Relaxed crystal structures

Pd3P2S8 (P-3m1), relaxed in r2SCAN+rVV10:
{"group": "P-3m1", "cell": {"a": 6.879, "c": 7.238}, "sites": [["Pd", "3e", 0.5, 0, 0], ["P", "2d", "1/3", "2/3", 0.3335], ["S", "2d", "1/3", "2/3", 0.5972], ["S", "6i", 0.1795, 0.8205, 0.1874]]}

BaPd2S3 (P21/m), relaxed in r2SCAN+rVV10:
{"group": "P2_1/m", "cell": {"a": 6.771, "b": 6.798, "c": 6.841, "beta": 116.62}, "sites": [["Ba", "2e", 0.2443, 0.25, 0.477], ["Pd", "2a", 0, 0, 0], ["Pd", "2e", 0.5188, 0.25, 0.0124], ["S", "2e", -0.0497, 0.25, 0.7334], ["S", "4f", 0.3845, 0.0068, 0.1566]]}
